Relaxed structures from a DFT study of a 7-layer stack of H-MoTe2 in AbA BcB CaC AbA BcB CaC AbA stacking; sites lettered from the bottom, anions in capitals

They can include metastable forms, forms that only their symmetry keeps from distorting, and reference structures, such as a clean host or a free molecule. Many lattices were held, and may come from another functional.

A free-standing sheet (7 Mo and 14 Te atoms), relaxed in r2SCAN+rVV10:
21
Lattice="3.0624 -1.7681 0 3.0624 1.7681 0 0 0 59" pbc="T T F"
Te 0 0 6.221
Mo 2.042 0 8.018
Te 0 0 9.818
Te 2.042 0 13.389
Mo 4.083 0 15.186
Te 2.042 0 16.986
Te 4.083 0 20.547
Mo 0 0 22.344
Te 4.083 0 24.144
Te 0 0 27.702
Mo 2.042 0 29.499
Te 0 0 31.299
Te 2.042 0 34.857
Mo 4.083 0 36.654
Te 2.042 0 38.454
Te 4.083 0 42.015
Mo 0 0 43.812
Te 4.083 0 45.612
Te 0 0 49.182
Mo 2.042 0 50.981
Te 0 0 52.779

A free-standing sheet (7 Mo and 14 Te atoms), relaxed in rev-vdW-DF2:
21
Lattice="3.0509 -1.7614 0 3.0509 1.7614 0 0 0 59" pbc="T T F"
Te 0 0 6.461
Mo 2.034 0 8.275
Te 0 0 10.095
Te 2.034 0 13.532
Mo 4.068 0 15.347
Te 2.034 0 17.167
Te 4.068 0 20.607
Mo 0 0 22.423
Te 4.068 0 24.243
Te 0 0 27.683
Mo 2.034 0 29.499
Te 0 0 31.319
Te 2.034 0 34.759
Mo 4.068 0 36.574
Te 2.034 0 38.394
Te 4.068 0 41.834
Mo 0 0 43.649
Te 4.068 0 45.469
Te 0 0 48.907
Mo 2.034 0 50.724
Te 0 0 52.54

A free-standing sheet (7 Mo and 14 Te atoms), relaxed in optB86b-vdW:
21
Lattice="3.047 -1.7592 0 3.047 1.7592 0 0 0 59" pbc="T T F"
Te 0 0 6.426
Mo 2.031 0 8.241
Te 0 0 10.062
Te 2.031 0 13.508
Mo 4.063 0 15.324
Te 2.031 0 17.145
Te 4.063 0 20.595
Mo 0 0 22.411
Te 4.063 0 24.232
Te 0 0 27.682
Mo 2.031 0 29.499
Te 0 0 31.319
Te 2.031 0 34.769
Mo 4.063 0 36.586
Te 2.031 0 38.406
Te 4.063 0 41.856
Mo 0 0 43.672
Te 4.063 0 45.493
Te 0 0 48.94
Mo 2.031 0 50.758
Te 0 0 52.575

A free-standing sheet (7 Mo and 14 Te atoms), relaxed in LDA:
21
Lattice="3.0005 -1.7324 0 3.0005 1.7324 0 0 0 59" pbc="T T F"
Te 0 0 6.872
Mo 2 0 8.67
Te 0 0 10.476
Te 2 0 13.807
Mo 4.001 0 15.607
Te 2 0 17.413
Te 4.001 0 20.751
Mo 0 0 22.552
Te 4.001 0 24.357
Te 0 0 27.697
Mo 2 0 29.497
Te 0 0 31.303
Te 2 0 34.643
Mo 4.001 0 36.443
Te 2 0 38.249
Te 4.001 0 41.589
Mo 0 0 43.389
Te 4.001 0 45.195
Te 0 0 48.528
Mo 2 0 50.33
Te 0 0 52.132
